Relaxed crystal structures

Na2CuMnO4 (C2/m), relaxed in r2SCAN+U:
{"group": "C2/m", "cell": {"a": 10.436, "b": 2.885, "c": 5.479, "beta": 98.11}, "sites": [["Cu", "2a", 0, 0, 0], ["Mn", "2d", 0, 0.5, 0.5], ["Na", "4i", 0.7435, 0, 0.2417], ["O", "4i", 0.1072, 0, 0.4169], ["O", "4i", 0.5893, 0, 0.8414]]}

Cu2MnO4 (Imma), relaxed in r2SCAN+U:
{"group": "Imma", "cell": {"a": 5.802, "b": 5.83, "c": 8.342}, "sites": [["Cu", "4a", 0, 0, 0], ["Cu", "4e", 0, 0.25, 0.6191], ["Mn", "4c", 0.25, 0.25, 0.25], ["O", "8h", 0, 0.0288, 0.2461], ["O", "8i", 0.2315, 0.25, 0.0214]]}

NaCuMnO4 (Imma), relaxed in r2SCAN+U:
{"group": "Imma", "cell": {"a": 5.855, "b": 6.098, "c": 8.507}, "sites": [["Cu", "4a", 0, 0, 0], ["Na", "4e", 0, 0.25, 0.629], ["Mn", "4c", 0.25, 0.25, 0.25], ["O", "8h", 0, 0.046, 0.238], ["O", "8i", 0.2183, 0.25, 0.0281]]}

NaCuMnO4 (P21/m), relaxed in r2SCAN+U:
{"group": "P2_1/m", "cell": {"a": 9.965, "b": 2.893, "c": 5.783, "beta": 106.87}, "sites": [["Cu", "2e", 0.1213, 0.25, -0.0141], ["Mn", "2e", 0.3749, 0.75, 0.0081], ["Na", "2e", 0.2121, 0.25, 0.4977], ["O", "2e", 0.0781, 0.75, 0.1846], ["O", "2e", 0.3269, 0.25, 0.181], ["O", "2e", 0.5741, 0.75, 0.1723], ["O", "2e", 0.8099, 0.25, 0.1898]]}

NaCuMnO4 (Pm), relaxed in r2SCAN+U:
{"group": "Pm", "cell": {"a": 4.979, "b": 2.893, "c": 5.801, "beta": 107.43}, "sites": [["Cu", "1a", 0, 0, 0], ["Mn", "1b", 0.5068, 0.5, 0.0221], ["Na", "1a", 0.1606, 0, 0.5115], ["O", "1b", 0.8968, 0.5, 0.1929], ["O", "1b", 0.1252, 0.5, 0.8253], ["O", "1a", 0.405, 0, 0.196], ["O", "1a", 0.5908, 0, 0.8376]]}

NaCuMnO4 (C2/m), relaxed in r2SCAN+U:
{"group": "C2/m", "cell": {"a": 11.082, "b": 2.894, "c": 10.017, "beta": 81.04}, "sites": [["Cu", "4i", 0.2465, 0, 0.3779], ["Mn", "4i", 0.7546, 0, 0.125], ["Na", "4i", -0.0002, 0, 0.2572], ["O", "4i", 0.842, 0, 0.4394], ["O", "4i", 0.3465, 0, 0.1842], ["O", "4i", 0.8365, 0, 0.9383], ["O", "4i", 0.3416, 0, 0.7073]]}

Na2Cu2Mn3O10 (C2/m), relaxed in r2SCAN+U:
{"group": "C2/m", "cell": {"a": 24.951, "b": 2.881, "c": 6.39, "beta": 119.92}, "sites": [["Mn", "2a", 0, 0, 0], ["Mn", "4i", 0.3992, 0, -0.0011], ["Cu", "4i", 0.2048, 0, 0.0283], ["Na", "4i", 0.1317, 0, 0.5179], ["O", "4i", 0.7621, 0, 0.1928], ["O", "4i", 0.1509, 0, 0.1898], ["O", "4i", 0.5545, 0, 0.1812], ["O", "4i", 0.956, 0, 0.1699], ["O", "4i", 0.3577, 0, 0.1658]]}

KCuMnO4 (P21/m), relaxed in r2SCAN+U:
{"group": "P2_1/m", "cell": {"a": 10.027, "b": 2.921, "c": 7.092, "beta": 118.05}, "sites": [["Cu", "2e", 0.8801, 0.25, 0.0094], ["Mn", "2e", 0.6257, 0.75, -0.0044], ["K", "2e", 0.7178, 0.25, 0.5079], ["O", "2e", 0.0155, 0.75, 0.1642], ["O", "2e", 0.7477, 0.25, 0.1565], ["O", "2e", 0.5117, 0.75, 0.1592], ["O", "2e", 0.2703, 0.25, 0.1588]]}
